Relaxed structures: amorphous Si91H9 at 2.249 g/cm³

A learned potential made each cell by melting and quenching, and DFT then relaxed it at 0 K.

A cell of the glass, at a fixed density (H10Si98), relaxed in r2SCAN+rVV10:
108
Lattice="12.6818 0 0 0 12.6818 0 0 0 12.6818" pbc="T T T"
Si 4.049 11.459 0.149
Si 12.602 11.474 0.134
Si 11.539 6.475 0.242
Si 7.358 0.355 0.329
Si 3.679 7.717 0.546
Si 6.105 7.778 0.635
Si 2.968 0.764 0.731
H 10.2 1.715 0.755
Si 0.632 0.81 1.246
Si 6.315 3.91 1.164
Si 10.751 4.511 1.179
Si 6.191 11.197 1.158
Si 2.981 9.787 1.476
Si 9.075 1.309 1.639
Si 1.942 4.111 1.558
Si 12.077 8.129 1.75
Si 0.683 10.005 1.822
Si 10.104 9.382 1.896
Si 12.523 3.119 1.972
Si 2.966 6.136 2.161
Si 4.802 4.828 2.64
Si 4.169 1.19 2.68
Si 7.709 2.889 2.678
Si 9.378 5.617 2.746
Si 6.694 8.02 2.892
Si 8.965 7.898 3.217
Si 3.289 3.21 3.279
Si 11.619 5.028 3.38
Si 0.901 0.269 3.576
Si 9.622 0.303 3.642
Si 6.186 10.201 3.566
Si 3.837 10.304 3.584
Si 6.264 1.344 3.661
Si 12.647 7.023 3.676
Si 10.479 10.841 3.71
Si 6.217 6.01 4.005
Si 0.07 10.863 3.991
Si 3.099 12.464 4.096
Si 7.542 12.11 4.234
Si 0.032 2.333 4.274
Si 7.983 4.512 4.275
Si 1.997 6.124 4.307
Si 1.792 3.806 4.951
Si 10.157 4.297 5.009
Si 10.535 1.956 5.169
Si 9.789 9.133 5.214
Si 11.805 7.997 5.533
Si 3.021 9.319 5.539
Si 5.636 1.898 5.853
Si 0.75 9.64 5.918
Si 3.249 7.08 6
Si 6.319 9.705 6.005
Si 5.301 6.074 6.072
Si 3.939 0.223 6.224
Si 10.825 6.054 6.407
Si 7.636 11.563 6.538
Si 4.916 3.887 6.914
Si 4.391 10.685 6.868
Si 2.572 3.52 7.133
Si 6.709 7.628 7.084
Si 7.266 1.045 7.253
Si 9.65 1.668 7.346
Si 8.879 6.892 7.346
Si 2.521 1.292 7.734
Si 9.695 9.065 7.677
H 1.121 0.809 7.898
H 10.286 0.504 8.044
Si 2.736 6.628 8.229
Si 0.879 10.088 8.229
Si 11.727 5.277 8.362
H 1.213 11.504 8.541
Si 1.348 4.818 8.643
Si 8.274 10.637 8.565
Si 10.096 3.567 8.7
Si 8.31 5.064 8.672
Si 6.095 4.281 8.903
Si 4.379 10.087 9.113
Si 2.542 8.67 9.23
Si 11.549 9.441 9.161
Si 6.188 0.883 9.299
Si 6.521 7.563 9.438
H 9.025 11.612 9.411
Si 4.686 6.139 9.493
Si 3.831 1.029 9.658
Si 11.577 7.198 9.82
Si 6.53 9.785 9.934
H 6.584 12.299 9.994
Si 6.979 2.713 10.427
Si 3.439 11.595 10.542
Si 9.325 2.756 10.709
Si 8.036 6.212 10.666
H 10.539 12.126 10.669
Si 0.8 4.203 10.828
H 9.814 1.396 11.068
Si 10.961 10.785 11.158
Si 0.528 6.474 11.347
Si 9.896 7.323 11.472
Si 2.067 8.247 11.484
Si 3.782 2.096 11.715
Si 4.369 5.731 11.726
Si 1.754 10.594 11.749
H 8.046 12.575 11.763
H 9.616 3.684 11.859
Si 2.731 4.105 12.069
Si 7.004 9.686 12.248
Si 9.363 9.468 12.333
Si 5.978 2.164 12.409
Si 6.611 5.68 12.422

A cell of the glass, at a fixed density (H10Si99), relaxed in r2SCAN+rVV10:
109
Lattice="12.7247 0 0 0 12.7247 0 0 0 12.7247" pbc="T T T"
H 7.845 3.175 0.027
Si 6.714 7.302 0.065
H 7.997 0.154 0.205
Si 5.396 11.324 0.348
Si 0.482 4.881 0.737
Si 7.073 9.624 0.742
Si 0.537 1.324 0.84
Si 10.597 11.844 0.767
Si 10.973 4.045 1.013
Si 4.919 4.102 0.975
Si 6.839 0.393 1.127
Si 2.845 1.009 1.123
Si 6.857 2.762 1.072
Si 2.186 8.091 1.196
Si 1.446 10.289 1.177
H 9.932 0.239 1.497
Si 3.387 11.531 1.685
Si 5.642 6.187 1.785
Si 0.373 6.798 2.031
Si 10.885 7.436 2.065
Si 12.118 10.846 2.283
Si 12.094 2.542 2.41
Si 3.506 2.866 2.386
Si 9.746 5.461 2.522
Si 1.364 3.752 2.629
Si 3.981 7.623 2.677
Si 7.191 10.104 3.058
Si 7.438 5.675 3.165
Si 7.213 3.333 3.332
Si 7.418 12.425 3.344
Si 10.993 9.161 3.547
H 1.435 0.134 3.724
Si 5.113 9.299 3.891
Si 0.056 12.312 3.934
Si 5.124 2.477 4.019
Si 0.969 5.579 3.962
Si 3.802 11.26 4.011
Si 11.325 1.33 4.203
Si 5.423 0.202 4.528
Si 2.84 6.727 4.541
Si 8.818 9.259 4.464
Si 10.164 4.695 4.73
Si 9.238 0.505 4.832
Si 7.712 7.241 4.925
Si 8.69 2.812 5.1
Si 12.23 8.92 5.509
Si 12.309 4.8 5.661
Si 5.596 7.858 5.727
Si 2.269 10.697 5.814
Si 5.219 3.79 5.915
Si 1.786 8.358 5.876
Si 12.584 11.212 5.962
Si 12.23 2.502 6.064
Si 4.35 5.893 6.056
Si 9.312 6.292 6.194
Si 8.797 10.155 6.668
Si 1.644 2.036 6.772
Si 5.423 0.101 6.854
Si 7.288 3.418 6.948
Si 10.349 11.906 6.93
Si 3.92 2.252 7.025
Si 10.969 7.716 7.055
Si 6.751 10.93 7.422
Si 3.351 11.716 7.594
Si 12.338 5.991 7.726
Si 5.453 9.052 7.681
Si 8.522 5.12 8.01
Si 1.724 7.198 7.997
Si 7.021 1.403 8.106
Si 11.147 2.306 8.208
Si 3.374 5.578 8.165
Si 9.301 0.833 8.307
Si 1.798 0.451 8.453
Si 2.099 3.614 8.526
Si 9.488 8.739 8.52
Si 10.676 4.554 8.784
Si 3.917 10.145 9.139
Si 11.317 11.337 9.161
Si 3.454 1.8 9.387
H 6.112 4.649 9.533
Si 8.278 6.961 9.455
Si 12.439 0.733 9.595
Si 6.441 8.343 9.606
Si 2.078 8.762 9.684
Si 7.179 10.633 9.715
H 9.415 0.485 9.768
Si 5.603 1.075 9.979
Si 4.835 5.257 10.019
Si 12.714 9.668 10.056
Si 0.48 4.32 10.236
Si 9.433 10.445 10.22
Si 5.279 11.531 10.69
Si 11.054 5.556 10.833
H 2.196 11.542 11.12
H 6.038 1.827 11.205
Si 5.064 7.308 11.152
Si 11.876 7.781 11.174
Si 0.592 2.278 11.38
Si 2.874 1.851 11.655
Si 3.775 4.02 11.714
Si 1.922 5.373 11.71
Si 8.813 6.58 11.736
Si 2.751 7.581 11.65
Si 0.95 10.964 11.736
H 0.353 7.48 12.027
Si 12.198 12.705 12.011
Si 9.19 10.219 12.55
H 10.245 3.281 12.68
Si 10.208 8.174 12.702

A cell of the glass, at a fixed density (H10Si100), relaxed in r2SCAN+rVV10:
110
Lattice="12.7672 0 0 0 12.7672 0 0 0 12.7672" pbc="T T T"
Si 9.525 11.473 0.042
Si 9.678 6.016 0.121
Si 7.427 6.34 0.135
Si 1.493 9.456 0.083
Si 4.757 4.49 0.378
Si 0.709 5.792 0.59
Si 3.056 6.057 0.665
Si 9.316 9.277 0.741
Si 4.804 2.194 0.891
Si 7.115 8.427 0.958
H 7.264 3.699 1.114
Si 4.235 11.088 1.128
Si 0.785 1.888 1.167
Si 6.606 4.908 1.747
Si 9.862 3.289 1.921
Si 6.259 11.964 1.884
H 11.78 11.35 2.032
Si 10.555 12.226 1.967
H 9.931 9.121 2.106
Si 11.459 1.602 2.265
Si 2.855 1.963 2.309
Si 10.122 5.687 2.415
Si 1.044 9.522 2.541
Si 6.228 1.438 2.592
Si 12.442 5.7 2.788
Si 3.179 6.228 2.967
Si 3.034 10.607 3.048
Si 6.902 8.17 3.218
Si 8.181 2.493 3.34
Si 1.159 7.359 3.509
Si 7.059 10.519 3.629
Si 3.285 3.912 3.746
Si 2.737 0.066 3.765
Si 9.149 11.574 3.764
H 5.425 1.355 3.857
Si 7.265 4.539 4.036
Si 8.537 6.656 4.014
Si 4.847 7.442 4.126
Si 11.994 1.73 4.52
Si 12.528 4.048 4.538
Si 12.596 10.519 4.55
Si 8.742 0.835 4.904
Si 3.576 9.263 4.899
Si 0.668 12.732 4.864
Si 5.261 3.903 5.051
Si 10.387 10.313 5.295
Si 1.819 4.112 5.598
Si 1.739 8.006 5.655
Si 9.353 8.164 5.761
Si 3.634 0.206 5.938
Si 6.559 10.86 5.942
Si 4.837 6.013 6.008
Si 10.805 4.341 6.114
Si 10.542 1.222 6.335
Si 5.211 1.898 6.344
Si 7.033 0.384 6.402
Si 4.327 10.747 6.513
Si 8.88 3.017 6.624
Si 2.588 6.099 6.638
Si 0.396 9.552 6.675
Si 10.542 6.505 6.843
Si 1.582 0.39 7.005
H 11.97 6.893 7.109
Si 7.485 8.969 7.094
Si 10.625 11.752 7.271
H 7.546 5.898 7.353
Si 1.414 2.724 7.451
Si 6.412 6.86 7.505
Si 12.107 3.638 7.949
Si 1.388 11.132 8.191
Si 4.851 2.697 8.525
Si 11.893 8.73 8.584
Si 7.459 0.556 8.676
Si 3.491 10.142 8.665
H 5.979 3.659 8.768
Si 8.702 2.511 9
Si 2.458 6.092 8.967
Si 9.755 6.09 8.982
Si 9.042 11.711 9.029
Si 2.781 3.65 9.104
Si 12.049 10.945 9.112
H 8.587 5.2 9.196
Si 11.001 2.113 9.318
Si 7.987 9.669 9.327
Si 11.8 5.228 9.637
Si 5.507 6.636 9.644
Si 5.399 0.82 9.817
Si 0.42 7.086 9.782
Si 9.809 8.23 9.779
Si 3.662 7.981 9.907
Si 4.345 11.531 10.302
Si 10.595 11.716 10.772
Si 6.349 10.499 11.011
Si 11.819 0.836 11.102
Si 2.223 2.706 11.147
Si 7.66 3.244 11.059
Si 11.422 3.573 11.18
Si 6.183 5.111 11.326
Si 1.276 0.674 11.93
Si 6.3 1.433 11.877
H 3.498 2.821 11.922
Si 0.1 7.729 12.029
Si 10.536 7.962 11.994
Si 2.671 11.504 12.106
H 11.124 1.42 12.32
Si 3.385 8.091 12.295
Si 0.568 3.678 12.439
Si 9.52 3.749 12.418
Si 7.303 12.123 12.52
Si 5.287 9.346 12.736

A cell of the glass, at a fixed density (H10Si100), relaxed in r2SCAN+rVV10:
110
Lattice="12.7672 0 0 0 12.7672 0 0 0 12.7672" pbc="T T T"
Si 7.067 7.884 0.126
Si 5.954 5.872 0.177
Si 9.376 7.724 0.179
Si 1.633 3.676 0.498
Si 12.575 11.266 0.498
Si 3.605 0.375 0.563
Si 7.329 2.317 0.783
Si 0.518 8.96 1.098
Si 4.09 8.951 1.134
Si 7.017 11.639 1.25
Si 4.176 6.638 1.432
Si 12.669 0.677 1.515
Si 5.671 0.823 1.496
Si 6.957 4.413 1.691
Si 6.256 9.453 1.736
Si 10.442 3.489 1.782
Si 9.289 12.016 1.924
Si 9.062 1.601 2.149
Si 2.015 0.2 2.331
Si 9.782 7.481 2.509
Si 2.336 9.066 2.634
Si 1.214 3.55 2.778
Si 9.061 5.183 2.849
Si 12.119 7.787 2.75
Si 12.004 2.311 3.094
Si 0.088 5.579 3.407
Si 4.9 1.863 3.525
Si 1.613 11.012 3.644
Si 5.603 4.09 3.661
Si 4.519 6.16 3.716
Si 2.589 1.905 3.84
Si 10.262 10.93 3.836
H 6.798 12.153 3.782
Si 6.613 9.218 4.045
Si 12.331 9.81 4.083
Si 8.209 1.994 4.249
Si 8.941 8.992 4.196
Si 10.953 4.783 4.472
Si 2.674 7.402 4.451
Si 7.726 4.257 4.602
Si 6.436 0.537 4.65
H 6.183 10.487 4.686
H 2.266 11.262 4.971
Si 5.611 7.528 5.333
Si 11.708 2.78 5.408
Si 1.287 5.755 5.361
Si 10.805 12.332 5.666
Si 9.722 1.578 5.879
Si 2.008 1.526 6.112
Si 9.259 7.972 6.302
Si 3.633 8.401 6.349
Si 10.693 6.184 6.358
Si 12.624 9.343 6.401
H 3.783 9.883 6.359
Si 5.099 2.937 6.745
Si 1.559 3.792 6.737
Si 0.057 0.279 6.797
Si 7.957 4.795 6.83
Si 0.022 7.045 6.76
H 8.338 11.055 6.841
Si 6.255 12.666 6.881
Si 7.227 7.027 6.958
H 6.228 11.187 7.07
Si 4.115 0.86 7.206
Si 9.709 11.267 7.399
H 2.479 11.064 7.471
Si 8.16 1.19 7.639
Si 0.992 11.012 7.594
Si 3.666 4.373 7.691
Si 10.648 9.23 7.673
Si 6.997 3.115 8.03
Si 9.846 4.965 8.149
Si 2.866 7.56 8.509
Si 11.7 1.267 8.699
Si 0.788 6.412 8.831
Si 0.692 4.11 8.913
Si 9.696 0.141 9.02
Si 4.072 2.367 8.979
H 7.861 10.508 8.976
Si 4.484 6.04 9.09
Si 6.6 7.018 9.211
Si 11.238 3.483 9.343
Si 0.57 10.258 9.752
Si 11.322 9.062 9.905
Si 8.452 5.692 9.968
Si 2.045 2.561 10.111
Si 7.307 3.618 10.288
H 3.886 12.461 10.265
Si 2.255 8.77 10.38
Si 7.697 10.209 10.427
Si 0.353 1.059 10.549
Si 12.089 6.998 10.593
Si 5.071 3.174 10.938
Si 6.128 8.642 10.871
H 6.098 0.156 11.148
Si 9.29 0.234 11.277
Si 4.289 5.351 11.298
Si 1.066 11.794 11.369
Si 9.697 9.585 11.504
Si 3.406 11.768 11.505
Si 10.199 5.968 11.578
Si 4.053 9.536 11.61
Si 8.727 2.432 11.681
Si 7.2 12.063 11.683
Si 10.68 3.675 11.983
Si 1.059 7.576 12.021
Si 3.26 2.406 12.227
Si 12.593 2.318 12.472
Si 10.356 11.47 12.679
Si 2.445 5.809 12.752

A cell of the glass, at a fixed density (H10Si100), relaxed in r2SCAN+rVV10:
110
Lattice="12.7672 0 0 0 12.7672 0 0 0 12.7672" pbc="T T T"
Si 0.181 5.727 0.049
Si 5.252 3.856 0.534
Si 6.751 12.308 0.5
H 5.28 12.615 0.476
Si 7.42 6.758 0.56
H 2.913 11.604 0.68
H 4.47 2.668 0.99
Si 9.686 6.45 1.025
Si 3.916 7.486 0.999
Si 6.014 8.64 0.964
Si 10.549 8.562 0.955
Si 10.432 2.22 1.15
Si 1.739 8.561 1.217
Si 10.917 12.528 1.194
Si 12.718 2.543 1.387
Si 2.212 10.803 1.723
Si 6.935 4.851 1.805
Si 0.798 4.617 2.015
Si 8.903 3.623 2.461
Si 0.232 11.75 2.549
H 3.707 3.41 2.577
Si 7.314 11.801 2.713
Si 9.641 11.793 2.977
H 3.901 1.267 3.092
Si 2.861 4.49 3.133
Si 10.323 9.589 3.109
Si 5.996 9.783 3.075
Si 10.073 5.599 3.214
Si 4.046 6.474 3.158
Si 0.119 1.183 3.295
Si 0.719 7.915 3.349
Si 3.652 10.158 3.496
Si 12.352 5.672 3.673
Si 6.225 5.937 3.825
Si 12.409 9.918 4.043
Si 7.937 2.656 4.329
Si 2.821 8.097 4.285
Si 6.796 0.553 4.359
Si 10.874 0.598 4.44
Si 4.514 0.799 4.373
Si 6.882 8.141 4.583
Si 9.079 8.799 4.885
Si 0.688 2.345 5.243
Si 3.493 11.673 5.224
Si 9.994 2.589 5.335
Si 2.61 3.693 5.323
Si 11.898 4.076 5.488
Si 6.835 4.348 5.5
Si 9.864 6.678 5.489
Si 4.071 2.132 6.177
Si 7.05 12.087 6.367
Si 12.183 0.353 6.451
Si 12.163 9.697 6.457
Si 1.589 12.184 6.512
Si 2.63 8.235 6.555
Si 8.847 10.537 6.624
Si 8.128 5.78 6.823
Si 11.74 7.417 6.873
Si 4.996 10.902 6.897
Si 6.747 7.73 6.961
Si 5.884 3.08 7.256
Si 2.68 4.8 7.357
Si 1.462 10.068 7.417
Si 1.237 6.617 7.469
Si 4.675 8.552 7.501
Si 10.83 11.398 7.51
Si 9.397 2.311 7.559
Si 2.556 1.165 7.673
Si 7.384 1.17 7.85
Si 12.242 4.077 7.871
Si 11.569 1.892 8.212
Si 7.871 9.289 8.398
Si 1.511 3.118 8.458
Si 8.983 4.42 8.543
Si 4.703 4.543 8.692
Si 4.753 11.464 9.14
Si 11.098 7.477 9.173
Si 3.728 0.671 9.594
Si 10.971 5.205 9.582
Si 1.802 7.018 9.7
Si 3.95 8.044 9.676
Si 1.191 10.321 9.724
Si 8.011 0.042 9.845
Si 10.333 12.307 9.778
Si 6.805 10.773 9.919
H 0.574 11.677 9.887
Si 9.061 8.172 10.095
Si 4.275 2.8 10.228
Si 5.294 6.254 10.335
Si 0.083 8.421 10.426
Si 11.39 1.559 10.507
Si 3.403 10.145 10.483
Si 8.008 4.221 10.629
H 2.758 0.289 10.668
Si 1.998 3.135 10.754
Si 7.564 6.501 10.994
Si 1.928 5.353 11.349
Si 6.248 2.928 11.447
Si 9.692 2.745 11.697
H 12.103 10.772 11.821
Si 7.711 1.18 11.867
H 3.712 10.503 11.896
Si 10.718 11.334 11.864
Si 0.537 1.707 11.968
Si 9.26 9.55 12.045
H 1.144 0.352 12.134
Si 10.812 4.989 12.057
Si 6.996 10.215 12.222
Si 4.063 5.66 12.294
Si 12.648 8.051 12.718

A cell of the glass, at a fixed density (H10Si100), relaxed in r2SCAN+rVV10:
110
Lattice="12.7672 0 0 0 12.7672 0 0 0 12.7672" pbc="T T T"
H 9.345 5.541 0.046
H 10.294 7.348 0.038
Si 3.948 3.256 0.31
Si 9.807 10.327 0.381
Si 1.698 3.629 0.49
Si 6.653 11.305 0.695
Si 8.91 4.349 0.826
Si 10.367 12.562 0.89
Si 4.831 9.846 0.957
Si 0.071 8.676 1.145
Si 3.158 11.462 1.154
Si 6.715 4.733 1.447
Si 12.636 12.736 1.394
Si 8.019 9.391 1.535
H 12.078 5.296 1.579
Si 1.798 7.171 1.564
Si 1.03 10.733 1.699
H 3.957 5.497 1.843
Si 6.399 2.477 2.006
Si 0.742 5.145 1.997
Si 4.145 2.265 2.528
Si 5.132 5.957 2.678
Si 5.04 8.308 2.825
Si 9.174 0.231 2.855
Si 9.861 3.906 2.941
Si 3.685 0.018 3.032
Si 7.393 11.548 2.97
H 9.396 6.928 3.175
Si 12.076 8.487 3.317
Si 8.248 2.285 3.386
Si 2.813 8.142 3.535
Si 12.642 0.684 3.559
H 12.071 7.087 3.821
Si 8.304 9.51 3.795
Si 11.782 2.864 3.917
Si 1.183 9.77 3.861
Si 0.804 4.366 4.159
Si 10.822 12.133 4.187
Si 9.426 5.874 4.266
Si 3.006 3.402 4.376
Si 10.54 9.828 4.354
Si 5.551 12.151 4.352
Si 1.937 0.162 4.586
Si 6.472 8.438 4.737
Si 4.388 5.207 4.832
H 10.649 6.201 5.058
Si 7.35 2.798 5.491
Si 2.89 6.851 5.531
Si 7.635 6.478 5.722
Si 5.503 10.287 5.798
Si 1.515 10.991 5.813
Si 0.784 5.938 5.983
Si 6.091 0.952 6.082
Si 2.424 1.855 6.076
Si 10.99 2.373 6.055
Si 6.189 4.69 6.203
Si 10.455 0.133 6.297
Si 9.202 3.849 6.547
Si 11.106 9.613 6.605
Si 8.169 0.172 7.02
Si 3.465 10.131 6.982
Si 0.31 2.394 7.075
Si 12.318 7.67 7.12
Si 12.309 11.536 7.119
Si 7.159 10.902 7.355
Si 4.114 1.059 7.55
Si 3.297 7.849 7.622
Si 8.583 7.3 7.729
Si 9.005 9.562 7.662
Si 0.629 4.507 7.851
Si 5.657 4.354 8.557
Si 10.693 6.851 8.619
Si 3.719 11.724 8.654
Si 9.234 3.533 8.846
Si 1.25 7.933 8.853
Si 8.88 1.119 9.027
Si 11.299 4.685 9.048
Si 4.849 6.565 9.018
Si 0.491 1.769 9.31
Si 4.183 2.664 9.281
Si 5.946 11.375 9.315
Si 0.12 12.23 9.3
H 1.082 6.557 9.445
Si 6.989 7.436 9.407
Si 2.049 3.608 9.526
Si 9.861 10.187 9.726
Si 10.58 12.431 9.887
Si 11.475 8.564 10.076
Si 7.294 4.015 10.347
Si 2.027 11.339 10.357
H 7.47 6.547 10.544
Si 6.563 9.461 10.485
Si 7.399 0.034 10.552
Si 2.357 9.023 10.757
Si 11.918 4.559 11.235
Si 12.06 2.251 11.273
Si 1.386 4.931 11.37
Si 4.467 6.61 11.353
Si 4.425 1.629 11.494
Si 8.193 10.771 11.523
Si 4.644 8.887 11.604
Si 10.13 1.066 11.73
Si 2.751 0.066 12.017
Si 8.261 2.539 11.987
Si 2.289 6.978 12.05
Si 5.648 4.784 12.159
H 11.14 5.264 12.271
Si 11.131 8.518 12.382
Si 6.456 1.01 12.626
Si 0.955 1.441 12.731
